Relaxed structures from a DFT study of an O vacancy in a stack of monoclinic HfO2(001) between TaC(001) electrodes

They can include metastable forms and reference structures, such as a clean host or a free molecule. Learned potentials proposed many of the starting structures, and made any amorphous part.

A periodic cell (C65Hf60O119Ta65), relaxed in r2SCAN:
309
Lattice="11.465 0 0 0.1213 11.555 0 0.0955 0.932 28.1631" pbc="T T T"
Ta 11.375 0.484 0.015
C 10.889 2.716 0.021
C 3.855 3.56 0.006
C 1.23 5.369 0.006
Ta 3.377 5.758 0.033
Ta 0.871 7.594 0.043
Ta 9.787 9.394 0.014
C 4.873 10.712 0.031
C 9.178 0.07 0.06
Ta 4.269 1.361 0.06
Ta 8.793 2.335 0.089
Ta 1.618 3.149 0.068
Ta 6.103 3.948 0.089
Ta 7.964 6.657 0.052
Ta 7.095 11.214 0.082
Ta 10.52 4.985 0.198
Ta 5.626 6.265 2.125
C 11.362 0.494 2.213
Ta 2.108 0.928 2.155
C 4.308 1.372 2.217
Ta 6.529 1.821 2.188
C 8.731 2.274 2.25
Ta 10.921 2.663 2.243
C 1.67 3.153 2.22
Ta 3.888 3.608 2.229
C 6.084 4.044 2.24
C 10.513 4.946 2.244
C 3.468 5.814 2.207
C 7.876 6.72 2.202
Ta 10.114 7.214 2.239
C 0.847 7.604 2.214
Ta 3.051 8.029 2.177
C 5.274 8.495 2.181
Ta 7.506 8.931 2.157
C 9.688 9.389 2.207
Ta 0.415 9.852 2.216
C 2.646 10.269 2.163
Ta 4.848 10.693 2.224
C 7.069 11.153 2.228
Ta 9.291 11.579 2.244
Ta 8.253 4.516 2.265
Ta 1.313 5.393 2.256
C 2.101 0.935 4.414
Ta 4.316 1.366 4.433
C 6.515 1.826 4.44
Ta 1.651 3.15 4.442
C 3.881 3.597 4.436
Ta 6.1 4.059 4.433
C 8.305 4.498 4.444
Ta 3.483 5.839 4.425
C 5.671 6.271 4.423
Ta 7.866 6.721 4.437
C 3.055 8.043 4.396
Ta 5.269 8.487 4.444
C 7.479 8.935 4.431
C 0.437 9.831 4.419
Ta 2.635 10.263 4.447
C 4.844 10.71 4.421
Ta 7.054 11.151 4.433
C 9.272 11.613 4.446
Ta 11.378 0.507 4.454
Ta 8.718 2.281 4.455
C 10.935 2.715 4.484
Ta 10.513 4.942 4.45
C 1.254 5.375 4.456
C 10.096 7.163 4.462
Ta 0.85 7.601 4.463
Ta 9.689 9.372 4.452
C 4.303 1.378 6.641
Ta 3.851 3.615 6.644
C 6.081 4.047 6.645
Ta 8.306 4.501 6.626
C 7.881 6.713 6.647
Ta 3.07 7.994 6.614
C 5.271 8.491 6.649
Ta 0.385 9.83 6.619
C 2.641 10.261 6.635
Ta 4.896 10.705 6.617
C 7.067 11.167 6.633
Ta 9.265 11.599 6.65
C 11.366 0.497 6.679
Ta 2.121 0.991 6.661
Ta 6.489 1.828 6.693
C 8.724 2.277 6.661
C 1.672 3.16 6.69
C 10.512 4.945 6.692
Ta 1.268 5.345 6.666
C 3.465 5.817 6.67
Ta 5.68 6.27 6.712
Ta 10.057 7.175 6.706
C 0.833 7.596 6.659
Ta 7.496 8.951 6.72
C 9.681 9.391 6.652
Ta 10.943 2.72 6.767
Ta 2.631 10.186 8.694
Ta 11.437 0.486 8.825
Ta 4.249 1.292 8.813
Ta 8.726 2.293 8.809
C 3.859 3.595 8.85
Ta 6.037 3.988 8.802
C 8.288 4.492 8.823
Ta 7.879 6.577 8.817
Ta 0.858 7.609 8.809
C 3.042 8.022 8.837
Ta 5.221 8.563 8.796
Ta 9.757 9.497 8.81
C 0.458 9.829 8.846
Ta 7.068 11.259 8.791
C 2.145 0.932 8.911
C 6.485 1.845 8.922
Ta 1.695 3.188 8.891
Ta 10.53 4.939 8.853
Ta 3.422 5.851 8.871
C 4.835 10.692 8.89
C 9.298 11.634 8.888
C 1.251 5.382 8.96
C 5.668 6.241 8.969
C 10.024 7.145 9.002
C 7.508 9.014 8.959
C 10.902 2.714 9.163
O 4.395 1.447 10.94
O 7.818 6.524 10.917
O 0.291 7.71 10.907
O 5.695 8.406 10.95
O 8.402 2.433 10.965
O 3.712 5.673 11.048
O 9.683 9.66 11.007
O 7.075 11.374 11.046
O 0.947 11.657 11.002
Hf 6.403 1.875 11.115
O 1.736 2.956 11.126
O 6.045 4.002 11.117
Hf 5.788 6.027 11.135
Hf 7.549 9.447 11.155
O 10.307 5.05 11.301
O 2.966 8.735 11.3
Hf 10.183 3.009 11.414
Hf 9.801 7.004 11.367
Hf 2.548 1.055 11.653
Hf 10.964 10.847 12.024
Hf 2.691 4.38 12.231
Hf 1.56 7.936 12.325
O 10.289 1.182 12.416
Hf 4.518 9.109 12.431
O 8.44 8.25 12.582
O 3.618 10.927 12.646
O 1.689 6.01 12.792
O 3.253 2.502 13.201
O 5.429 7.22 13.215
O 0.793 9.636 13.198
O 6.401 9.812 13.326
O 1.499 0.645 13.534
O 9.214 3.154 13.482
O 11.018 7.311 13.498
O 6.008 1.555 13.556
O 4.186 4.838 13.658
O 1.058 3.876 13.799
O 8.118 6.075 13.929
O 3.228 8.477 13.927
O 10.15 10.781 13.945
Hf 7.312 7.874 14.196
Hf 9.533 1.26 14.352
Hf 4.914 3.094 14.428
Hf 2.475 10.557 14.397
Hf 0.42 5.726 14.485
Hf 6.258 11.352 14.712
Hf 1.688 2.247 14.781
Hf 4.135 6.649 14.83
Hf 10.834 9.038 14.834
Hf 8.493 4.433 14.869
O 11.176 1.794 15.238
O 6.542 3.992 15.224
O 4.302 11.065 15.2
O 2.081 6.346 15.324
O 8.885 8.623 15.263
O 8.149 11.765 15.496
O 10.451 4.769 15.699
O 3.565 2.474 15.805
O 5.972 7.025 15.803
O 1.288 9.411 15.786
O 8.892 2.566 16.081
O 11.269 7.217 16.139
O 6.598 9.614 16.058
O 2.084 11.872 16.105
O 4.326 4.996 16.251
O 5.785 1.042 16.454
O 1.294 3.313 16.6
O 3.67 7.869 16.567
O 10.485 10.138 16.618
O 8.204 5.454 16.734
Hf 10.752 2.905 17.031
Hf 8.475 9.781 16.983
Hf 6.191 5.202 17.113
Hf 1.684 7.534 17.062
Hf 3.954 12.114 17.051
Hf 7.531 1.597 17.349
Hf 5.38 8.524 17.415
Hf 0.774 10.816 17.441
Hf 3.025 3.938 17.489
Hf 9.926 6.236 17.457
O 11.213 1.081 17.8
O 8.949 8.001 17.84
O 4.457 10.337 17.847
O 6.656 3.383 17.881
O 2.141 5.761 17.927
O 8.555 11.484 18.258
O 3.876 2.206 18.392
O 10.819 4.544 18.383
O 1.7 9.146 18.429
O 6.251 6.832 18.453
O 9.267 2.482 18.662
O 7.039 9.403 18.684
O 2.476 11.678 18.704
O 4.742 4.744 18.846
O 0.137 7.103 18.767
O 6.471 1.243 19.2
O 4.29 8.195 19.248
O 1.945 3.604 19.28
O 11.223 10.528 19.279
O 8.898 5.93 19.357
Hf 10.112 0.757 19.6
Hf 5.613 3.045 19.718
Hf 1.058 5.427 19.7
Hf 7.926 7.724 19.697
Hf 3.37 9.998 19.686
Hf 2.383 1.766 20.036
Hf 9.34 4.091 20.045
Hf 4.798 6.438 20.139
Hf 0.18 8.733 20.132
Hf 7.061 11.023 20.053
O 0.371 1.459 20.421
O 9.636 8.531 20.412
O 5.077 10.72 20.492
O 7.356 3.664 20.566
O 2.805 6.045 20.555
O 8.938 11.292 20.916
O 4.254 2.072 20.976
O 11.214 4.37 20.997
O 6.682 6.666 21.097
O 2.079 9.018 21.088
O 9.572 2.192 21.255
O 7.33 9.174 21.302
O 0.552 6.821 21.397
O 2.806 11.486 21.359
O 5.147 4.468 21.567
O 1.989 2.8 21.866
O 4.389 7.581 21.855
O 6.696 12.158 21.933
O 9.013 4.933 21.988
O 11.258 9.738 22.017
Hf 11.447 2.465 22.275
Hf 2.441 7.161 22.338
Hf 9.194 9.49 22.29
Hf 4.699 11.798 22.328
Hf 7.06 4.737 22.395
Hf 8.292 1.421 22.642
Hf 3.654 3.449 22.662
Hf 10.779 5.708 22.722
O 9.629 7.468 22.803
Hf 6.127 8.142 22.774
Hf 1.539 10.519 22.754
O 0.601 12.286 23.143
O 3.113 5.411 23.174
O 5.193 10.038 23.218
O 7.226 3.029 23.511
O 9.15 11.283 23.485
O 4.466 1.851 23.568
O 0.197 4.032 23.578
O 6.92 6.34 23.718
O 2.394 8.803 23.754
O 9.914 2.144 23.86
O 7.817 9.003 23.887
O 1.007 6.649 24.064
O 3.192 11.389 24.065
O 4.951 7.887 24.438
O 2.734 3.323 24.583
O 9.797 5.392 24.616
Hf 8.775 7.117 24.643
O 0.564 10.328 24.642
Hf 10.69 11.822 24.831
Hf 4.033 9.66 24.907
Hf 2.247 5.246 25.054
Hf 0.651 8.419 25.175
O 10.261 8.178 25.291
Hf 3.127 1.52 25.399
Hf 10.604 3.563 25.423
Hf 6.775 2.71 25.901
Hf 5.682 6.662 25.902
Hf 7.639 10.16 25.87
O 7.257 12.169 25.908
O 11.381 1.68 25.976
O 6.205 4.751 25.991
O 3.599 6.34 26.007
O 5.612 9.823 26.05
O 4.761 2.178 26.115
O 8.752 3.168 26.123
O 0.873 4.399 26.142
O 7.546 7.745 26.105
O 9.628 10.642 26.069
C 2.228 1.871 27.901
C 3.163 8.976 27.971
C 6.644 2.738 28.118
C 5.732 7.14 28.066
C 10.19 8.092 28.145
C 7.593 9.908 28.073
C 0.539 10.766 28.076
C 8.42 5.442 28.152
Ta 5.268 9.512 28.16
Ta 2.715 11.183 28.159

A periodic cell (C65Hf60O119Ta65), relaxed in r2SCAN:
309
Lattice="11.465 0 0 0.1213 11.555 0 0.0955 0.932 28.1631" pbc="T T T"
Ta 11.312 0.499 0.025
Ta 4.251 1.501 0.043
C 10.872 2.708 0.019
C 3.84 3.521 0.011
C 8.314 4.509 0.002
C 10.09 7.145 0.01
Ta 5.286 8.315 0.028
Ta 9.747 9.343 0.037
C 9.168 0.068 0.063
Ta 8.763 2.362 0.086
Ta 1.58 3.097 0.051
Ta 6.115 3.997 0.1
Ta 3.381 5.612 0.066
Ta 7.963 6.658 0.073
Ta 0.763 7.543 0.126
Ta 7.279 11.233 0.07
Ta 10.509 4.977 0.204
Ta 2.103 0.902 2.104
Ta 7.381 8.957 2.137
C 2.632 10.246 2.145
C 11.346 0.48 2.219
C 4.295 1.36 2.2
Ta 6.523 1.766 2.18
C 1.653 3.127 2.224
C 6.076 4.02 2.245
C 3.452 5.791 2.207
Ta 5.661 6.258 2.161
C 7.861 6.707 2.224
C 0.837 7.585 2.243
Ta 3.09 8.047 2.153
C 5.239 8.468 2.182
C 9.665 9.373 2.216
Ta 0.453 9.824 2.231
Ta 4.818 10.688 2.237
C 7.06 11.144 2.217
C 8.71 2.26 2.263
Ta 10.899 2.707 2.257
Ta 3.853 3.567 2.255
Ta 8.29 4.461 2.292
C 10.497 4.932 2.271
Ta 1.25 5.361 2.272
Ta 10.056 7.144 2.273
Ta 9.271 11.626 2.28
C 2.081 0.922 4.396
Ta 4.298 1.374 4.406
C 6.501 1.811 4.435
Ta 6.074 4.044 4.439
Ta 3.454 5.804 4.411
C 5.662 6.253 4.432
Ta 7.868 6.71 4.447
C 3.038 8.023 4.365
Ta 5.272 8.453 4.398
C 7.468 8.922 4.431
C 0.412 9.816 4.423
Ta 2.611 10.264 4.421
C 4.832 10.694 4.374
Ta 7.054 11.135 4.412
Ta 11.362 0.495 4.455
Ta 8.695 2.269 4.469
C 10.92 2.7 4.496
Ta 1.647 3.119 4.457
C 3.863 3.579 4.45
C 8.29 4.482 4.461
Ta 10.51 4.923 4.464
C 1.236 5.356 4.464
C 10.076 7.146 4.483
Ta 0.804 7.583 4.455
Ta 9.657 9.357 4.452
C 9.259 11.6 4.458
C 4.291 1.363 6.632
Ta 3.85 3.609 6.649
C 6.065 4.036 6.648
Ta 8.271 4.492 6.635
Ta 3.038 7.994 6.598
C 5.256 8.475 6.636
C 9.668 9.379 6.649
Ta 0.365 9.824 6.62
C 2.626 10.248 6.623
Ta 4.873 10.68 6.586
C 7.049 11.151 6.63
C 11.353 0.48 6.679
Ta 2.113 0.962 6.671
Ta 6.475 1.815 6.693
C 8.704 2.262 6.668
C 1.661 3.143 6.696
C 10.499 4.929 6.703
Ta 1.272 5.338 6.67
C 3.45 5.806 6.669
Ta 5.643 6.256 6.713
C 7.865 6.7 6.657
Ta 10.055 7.174 6.712
C 0.819 7.584 6.663
Ta 7.491 8.93 6.732
Ta 9.259 11.579 6.652
Ta 10.919 2.687 6.771
Ta 2.62 10.165 8.688
Ta 11.435 0.474 8.827
Ta 4.234 1.278 8.808
Ta 8.715 2.279 8.813
C 3.845 3.577 8.849
Ta 6.029 3.97 8.804
C 8.28 4.476 8.838
Ta 7.875 6.567 8.823
Ta 0.828 7.589 8.813
C 3.037 8.007 8.821
Ta 5.226 8.555 8.793
Ta 9.728 9.484 8.812
C 0.45 9.814 8.844
Ta 7.057 11.247 8.791
C 2.134 0.915 8.916
C 6.474 1.828 8.922
Ta 1.685 3.177 8.889
Ta 10.515 4.921 8.852
Ta 3.409 5.852 8.874
C 4.822 10.677 8.857
C 9.279 11.622 8.888
C 1.235 5.37 8.961
C 5.659 6.232 8.967
C 10.015 7.128 9.005
C 7.488 9.002 8.961
C 10.892 2.703 9.171
O 4.385 1.424 10.929
O 7.805 6.517 10.925
O 0.276 7.702 10.909
O 5.678 8.398 10.943
O 8.385 2.411 10.971
O 3.702 5.67 11.042
O 9.673 9.658 11.005
O 7.054 11.356 11.04
O 0.942 11.643 11.002
Hf 6.388 1.86 11.123
O 1.735 2.95 11.126
O 6.026 3.988 11.123
Hf 5.778 6.015 11.139
Hf 7.54 9.433 11.154
O 10.296 5.043 11.329
O 2.955 8.751 11.285
Hf 10.162 3.002 11.417
Hf 9.793 6.992 11.39
Hf 2.537 1.051 11.651
Hf 10.954 10.843 12.021
Hf 2.684 4.375 12.236
Hf 1.557 7.94 12.316
O 10.296 1.183 12.416
Hf 4.511 9.107 12.427
O 8.438 8.247 12.583
O 3.618 10.926 12.643
O 1.69 6.015 12.786
O 3.256 2.498 13.197
O 5.426 7.214 13.21
O 0.787 9.635 13.192
O 6.395 9.803 13.322
O 1.499 0.645 13.533
O 6.009 1.552 13.533
O 9.207 3.15 13.479
O 11.01 7.307 13.489
O 4.187 4.834 13.656
O 1.069 3.88 13.797
O 8.117 6.074 13.919
O 3.223 8.474 13.915
O 10.143 10.781 13.938
Hf 7.311 7.872 14.2
Hf 9.538 1.262 14.352
Hf 4.921 3.09 14.421
Hf 2.479 10.56 14.394
Hf 0.423 5.729 14.48
Hf 6.261 11.351 14.706
Hf 1.694 2.248 14.782
Hf 4.137 6.647 14.83
Hf 10.834 9.04 14.828
Hf 8.495 4.436 14.867
O 11.183 1.798 15.236
O 6.546 3.989 15.223
O 4.306 11.069 15.194
O 2.085 6.349 15.319
O 8.886 8.621 15.261
O 8.149 11.774 15.482
O 10.455 4.772 15.691
O 3.572 2.482 15.8
O 5.977 7.032 15.799
O 1.289 9.418 15.773
O 8.9 2.572 16.078
O 11.274 7.223 16.128
O 6.604 9.623 16.055
O 2.094 11.881 16.1
O 4.334 5.006 16.254
O 5.788 1.058 16.436
O 1.302 3.321 16.596
O 3.676 7.877 16.561
O 10.489 10.152 16.599
O 8.208 5.469 16.721
Hf 3.841 0.57 17.05
Hf 10.76 2.916 17.03
Hf 8.482 9.789 16.981
Hf 6.198 5.211 17.116
Hf 1.689 7.539 17.055
Hf 7.535 1.608 17.341
Hf 5.386 8.531 17.414
Hf 0.78 10.824 17.428
Hf 3.032 3.944 17.49
Hf 9.93 6.246 17.453
O 11.232 1.097 17.799
O 8.966 8.016 17.842
O 4.469 10.346 17.838
O 6.68 3.401 17.887
O 2.15 5.768 17.921
O 8.559 11.498 18.237
O 3.885 2.215 18.388
O 10.828 4.557 18.378
O 1.707 9.159 18.403
O 6.262 6.84 18.453
O 9.281 2.494 18.66
O 7.05 9.41 18.684
O 2.487 11.688 18.706
O 0.147 7.11 18.754
O 4.76 4.753 18.85
O 6.477 1.255 19.186
O 4.307 8.206 19.249
O 11.214 10.532 19.245
O 1.951 3.612 19.279
O 8.897 5.936 19.342
Hf 10.131 0.771 19.595
Hf 5.64 3.062 19.727
Hf 1.07 5.439 19.697
Hf 7.935 7.735 19.703
Hf 3.385 10.009 19.68
Hf 2.405 1.779 20.041
Hf 9.352 4.107 20.044
Hf 7.071 11.038 20.042
Hf 4.823 6.447 20.147
Hf 0.188 8.749 20.109
O 0.393 1.45 20.436
O 9.644 8.519 20.424
O 2.823 6.063 20.538
O 5.089 10.734 20.485
O 7.381 3.658 20.594
O 8.95 11.301 20.881
O 4.273 2.101 20.973
O 11.223 4.387 20.997
O 2.08 9.034 21.037
O 6.71 6.676 21.106
O 9.598 2.215 21.247
O 7.342 9.195 21.318
O 0.566 6.834 21.387
O 2.833 11.508 21.372
O 5.173 4.496 21.568
O 2.01 2.821 21.869
O 4.417 7.584 21.867
O 6.71 12.186 21.913
O 9.025 4.995 21.976
O 11.261 9.799 21.951
Hf 11.468 2.487 22.277
Hf 2.46 7.169 22.319
Hf 9.204 9.528 22.276
Hf 4.731 11.782 22.347
Hf 7.076 4.808 22.412
Hf 8.284 1.493 22.62
Hf 3.693 3.448 22.658
Hf 10.791 5.736 22.727
Hf 1.527 10.557 22.716
Hf 6.115 8.206 22.821
O 9.707 7.539 22.859
O 0.497 0.776 23.176
O 3.133 5.41 23.16
O 5.203 10.057 23.223
O 9.131 11.34 23.447
O 7.228 3.072 23.509
O 4.482 1.839 23.577
O 0.221 4.064 23.582
O 2.395 8.855 23.633
O 6.904 6.377 23.772
O 9.913 2.185 23.851
O 7.87 9.033 23.919
O 1.071 6.684 24.051
O 3.146 11.398 24.148
O 4.944 7.944 24.493
O 0.455 10.295 24.543
O 2.789 3.336 24.592
O 9.784 5.398 24.601
Hf 8.899 7.206 24.715
Hf 10.642 11.819 24.816
Hf 2.252 5.247 25.032
Hf 3.907 9.665 25.034
Hf 0.868 8.478 25.198
Hf 3.101 1.535 25.419
Hf 10.594 3.572 25.413
O 10.459 8.039 25.436
Hf 5.709 6.639 25.837
Hf 6.768 2.707 25.915
Hf 7.575 10.161 25.883
O 11.313 1.669 25.991
O 6.169 4.715 25.984
O 3.623 6.293 26.012
O 9.589 10.61 26.05
O 7.269 12.18 25.961
O 8.74 3.174 26.125
O 0.898 4.358 26.133
O 7.541 7.759 26.11
O 5.521 9.957 26.137
O 4.775 2.048 26.169
C 2.375 9.142 26.666
C 2.244 1.784 27.835
C 3.187 8.944 27.854
C 6.632 2.73 28.113
C 5.735 7.134 28.065
C 7.562 9.911 28.057
C 0.463 10.765 28.136
Ta 2.508 11.134 28.123
C 1.311 6.287 28.157

A periodic cell (C65Hf60O119Ta65), relaxed in r2SCAN:
309
Lattice="11.465 0 0 0.1213 11.555 0 0.0955 0.932 28.1631" pbc="T T T"
Ta 11.324 0.447 0.011
C 10.855 2.713 0.018
C 3.813 3.538 0.017
C 8.293 4.511 -0.002
C 10.074 7.169 0.024
Ta 9.691 9.398 0.03
C 9.133 0.067 0.067
Ta 4.226 1.36 0.061
Ta 8.76 2.333 0.086
Ta 1.544 3.109 0.056
Ta 6.099 3.964 0.078
Ta 7.936 6.654 0.065
Ta 0.741 7.597 0.105
Ta 7.037 11.23 0.09
Ta 10.488 4.992 0.208
Ta 5.576 6.292 2.099
C 11.324 0.482 2.223
Ta 2.041 0.903 2.155
C 4.27 1.358 2.206
Ta 6.541 1.8 2.198
C 1.633 3.135 2.22
Ta 3.878 3.616 2.238
C 6.052 4.041 2.236
Ta 1.294 5.382 2.234
C 3.438 5.8 2.179
C 7.846 6.714 2.212
C 0.819 7.6 2.221
C 5.231 8.48 2.186
Ta 7.397 8.947 2.176
C 9.642 9.387 2.223
Ta 0.425 9.846 2.223
C 2.611 10.253 2.157
Ta 4.769 10.641 2.2
C 7.022 11.148 2.231
C 8.691 2.268 2.263
Ta 10.848 2.663 2.252
Ta 8.216 4.468 2.279
C 10.482 4.942 2.253
Ta 10.06 7.197 2.268
Ta 3.051 8.017 2.297
Ta 9.272 11.619 2.254
C 2.068 0.931 4.411
Ta 4.28 1.364 4.422
C 6.485 1.82 4.44
Ta 1.621 3.139 4.44
C 3.852 3.583 4.441
Ta 6.062 4.06 4.438
Ta 10.497 4.94 4.448
C 1.224 5.361 4.446
Ta 3.447 5.793 4.407
C 5.644 6.261 4.42
Ta 7.848 6.707 4.437
Ta 0.779 7.587 4.441
C 3.026 8.028 4.397
Ta 5.272 8.477 4.423
C 7.45 8.93 4.44
C 0.394 9.825 4.421
C 4.813 10.709 4.414
Ta 7.014 11.148 4.43
Ta 11.346 0.498 4.469
Ta 8.686 2.278 4.464
C 10.903 2.708 4.492
C 8.276 4.49 4.452
C 10.063 7.155 4.481
Ta 9.649 9.364 4.463
Ta 2.607 10.288 4.451
C 9.24 11.607 4.455
C 4.276 1.373 6.637
Ta 3.822 3.608 6.649
C 6.054 4.043 6.647
Ta 8.278 4.497 6.629
C 7.853 6.708 6.649
Ta 3.036 7.986 6.573
Ta 0.35 9.827 6.622
C 2.614 10.255 6.639
Ta 4.88 10.695 6.623
C 7.038 11.16 6.635
C 11.338 0.488 6.686
Ta 2.102 1 6.667
Ta 6.451 1.822 6.69
C 8.696 2.272 6.669
C 1.647 3.152 6.687
C 10.485 4.937 6.697
Ta 1.242 5.331 6.671
C 3.439 5.811 6.67
Ta 5.655 6.27 6.726
Ta 10.015 7.169 6.718
C 0.805 7.585 6.666
C 5.246 8.482 6.655
Ta 7.483 8.943 6.735
C 9.654 9.386 6.654
Ta 9.225 11.59 6.659
Ta 10.924 2.705 6.769
Ta 2.601 10.188 8.688
Ta 11.405 0.477 8.826
Ta 4.23 1.281 8.812
Ta 8.705 2.294 8.814
C 3.835 3.594 8.848
Ta 6.018 3.981 8.803
C 8.264 4.482 8.831
Ta 7.844 6.568 8.823
Ta 0.839 7.599 8.813
C 3.017 8.014 8.808
Ta 5.2 8.565 8.803
Ta 9.734 9.479 8.814
C 0.437 9.82 8.848
Ta 7.052 11.255 8.796
C 2.121 0.925 8.909
C 6.465 1.837 8.924
Ta 1.668 3.178 8.892
Ta 10.499 4.936 8.856
Ta 3.406 5.84 8.879
C 4.807 10.683 8.893
C 9.277 11.631 8.894
C 1.228 5.379 8.956
C 5.642 6.236 8.975
C 10.006 7.137 9.004
C 7.479 9.009 8.964
C 10.876 2.709 9.168
O 4.378 1.443 10.934
O 7.801 6.51 10.926
O 0.285 7.7 10.904
O 5.683 8.398 10.948
O 8.381 2.428 10.971
O 3.691 5.67 11.042
O 9.671 9.658 11.006
O 7.056 11.369 11.046
O 0.938 11.645 10.999
Hf 6.382 1.868 11.127
O 1.722 2.949 11.128
O 6.021 3.993 11.123
Hf 5.773 6.021 11.142
Hf 7.537 9.443 11.161
O 10.293 5.044 11.3
O 2.967 8.714 11.291
Hf 10.163 3.004 11.42
Hf 9.788 6.998 11.365
Hf 2.533 1.048 11.652
Hf 10.956 10.838 12.023
Hf 2.682 4.368 12.236
Hf 1.557 7.93 12.323
O 10.286 1.176 12.411
Hf 4.513 9.105 12.43
O 8.438 8.244 12.578
O 3.611 10.919 12.634
O 1.686 6.005 12.789
O 3.256 2.496 13.198
O 5.432 7.213 13.213
O 0.794 9.632 13.193
O 6.403 9.805 13.317
O 1.5 0.641 13.533
O 6.011 1.553 13.536
O 9.225 3.152 13.481
O 11.021 7.306 13.497
O 4.191 4.834 13.649
O 1.069 3.873 13.801
O 8.127 6.07 13.924
O 3.228 8.471 13.921
O 10.154 10.777 13.944
Hf 7.32 7.867 14.199
Hf 9.547 1.257 14.354
Hf 4.924 3.095 14.421
Hf 2.482 10.554 14.394
Hf 0.429 5.725 14.487
Hf 6.27 11.349 14.706
Hf 1.7 2.242 14.783
Hf 4.145 6.643 14.831
Hf 10.845 9.033 14.831
Hf 8.506 4.433 14.871
O 11.19 1.788 15.24
O 6.557 3.981 15.222
O 4.314 11.062 15.188
O 2.095 6.341 15.32
O 8.897 8.614 15.26
O 8.159 11.771 15.482
O 10.465 4.766 15.699
O 3.581 2.47 15.798
O 5.986 7.021 15.799
O 1.3 9.409 15.777
O 8.911 2.566 16.082
O 11.285 7.215 16.135
O 6.617 9.613 16.051
O 2.102 11.871 16.1
O 4.346 4.99 16.245
O 5.8 1.042 16.443
O 1.312 3.311 16.596
O 3.687 7.866 16.562
O 10.499 10.143 16.604
O 8.218 5.46 16.725
Hf 10.771 2.904 17.035
Hf 8.494 9.775 16.983
Hf 3.972 12.112 17.047
Hf 6.208 5.2 17.113
Hf 1.701 7.527 17.06
Hf 7.547 1.595 17.342
Hf 5.399 8.52 17.413
Hf 0.791 10.812 17.432
Hf 3.045 3.93 17.488
Hf 9.943 6.232 17.458
O 11.245 1.084 17.803
O 8.98 8.004 17.844
O 4.481 10.335 17.836
O 6.696 3.39 17.887
O 2.165 5.755 17.921
O 8.572 11.484 18.241
O 3.896 2.2 18.384
O 10.841 4.543 18.382
O 1.721 9.146 18.411
O 6.275 6.83 18.451
O 9.296 2.48 18.668
O 7.064 9.399 18.684
O 2.499 11.671 18.705
O 4.774 4.738 18.843
O 0.164 7.096 18.76
O 6.494 1.243 19.188
O 4.319 8.195 19.242
O 11.229 10.517 19.248
O 1.963 3.597 19.273
O 8.913 5.923 19.346
Hf 10.146 0.756 19.601
Hf 5.662 3.052 19.728
Hf 1.087 5.426 19.7
Hf 7.952 7.724 19.705
Hf 3.401 9.995 19.68
Hf 2.419 1.763 20.035
Hf 7.094 11.027 20.043
Hf 9.368 4.093 20.05
Hf 4.839 6.434 20.138
Hf 0.209 8.736 20.116
O 0.405 1.435 20.44
O 9.667 8.499 20.427
O 2.841 6.05 20.536
O 5.109 10.72 20.482
O 7.4 3.644 20.603
O 8.972 11.281 20.887
O 4.287 2.092 20.965
O 11.238 4.375 21
O 6.728 6.652 21.097
O 2.102 9.019 21.051
O 9.61 2.2 21.262
O 7.367 9.175 21.317
O 0.59 6.822 21.395
O 2.853 11.49 21.373
O 5.192 4.486 21.557
O 2.019 2.813 21.847
O 4.438 7.577 21.849
O 6.732 12.189 21.909
O 9.043 4.986 21.984
O 11.283 9.795 21.953
Hf 11.486 2.474 22.28
Hf 2.488 7.156 22.328
Hf 9.228 9.515 22.274
Hf 4.756 11.742 22.346
Hf 7.091 4.825 22.41
Hf 8.292 1.492 22.641
Hf 3.707 3.431 22.627
Hf 10.809 5.732 22.73
Hf 1.557 10.53 22.731
Hf 6.117 8.2 22.828
O 9.734 7.534 22.867
O 3.149 5.383 23.141
O 5.275 10.049 23.212
O 0.648 12.318 23.186
O 7.234 3.078 23.537
O 9.14 11.332 23.468
O 4.495 1.822 23.568
O 0.233 4.057 23.583
O 2.43 8.835 23.66
O 6.941 6.387 23.762
O 9.936 2.173 23.86
O 7.906 9.038 23.928
O 1.098 6.671 24.058
O 3.188 11.368 24.135
O 2.731 3.286 24.516
O 4.906 7.899 24.459
O 9.813 5.397 24.616
O 0.484 10.268 24.553
Hf 8.944 7.212 24.735
Hf 10.681 11.805 24.812
Hf 2.238 5.2 25.001
Hf 3.887 9.633 25.104
Hf 0.936 8.464 25.246
Hf 3.16 1.534 25.341
Hf 10.597 3.561 25.418
O 10.51 8.041 25.452
Hf 5.72 6.677 25.843
Hf 7.613 10.221 25.783
Hf 6.767 2.742 25.864
O 7.242 12.206 25.857
O 11.313 1.652 26.008
O 6.204 4.753 25.993
O 3.627 6.211 25.981
O 5.636 9.805 26.041
O 4.758 2.218 26.119
O 8.74 3.179 26.13
O 0.911 4.307 26.13
O 7.58 7.744 26.116
O 9.61 10.614 26.061
C 2.464 9.234 26.758
C 2.186 1.812 27.905
C 5.655 7.177 28.019
C 6.611 2.751 28.117
C 1.289 6.308 28.108
Ta 3.459 6.499 28.136
Ta 5.459 9.518 28.134
C 7.556 9.914 28.059
Ta 2.673 11.157 28.098
C 4.915 11.62 28.15
C 0.44 10.779 28.152
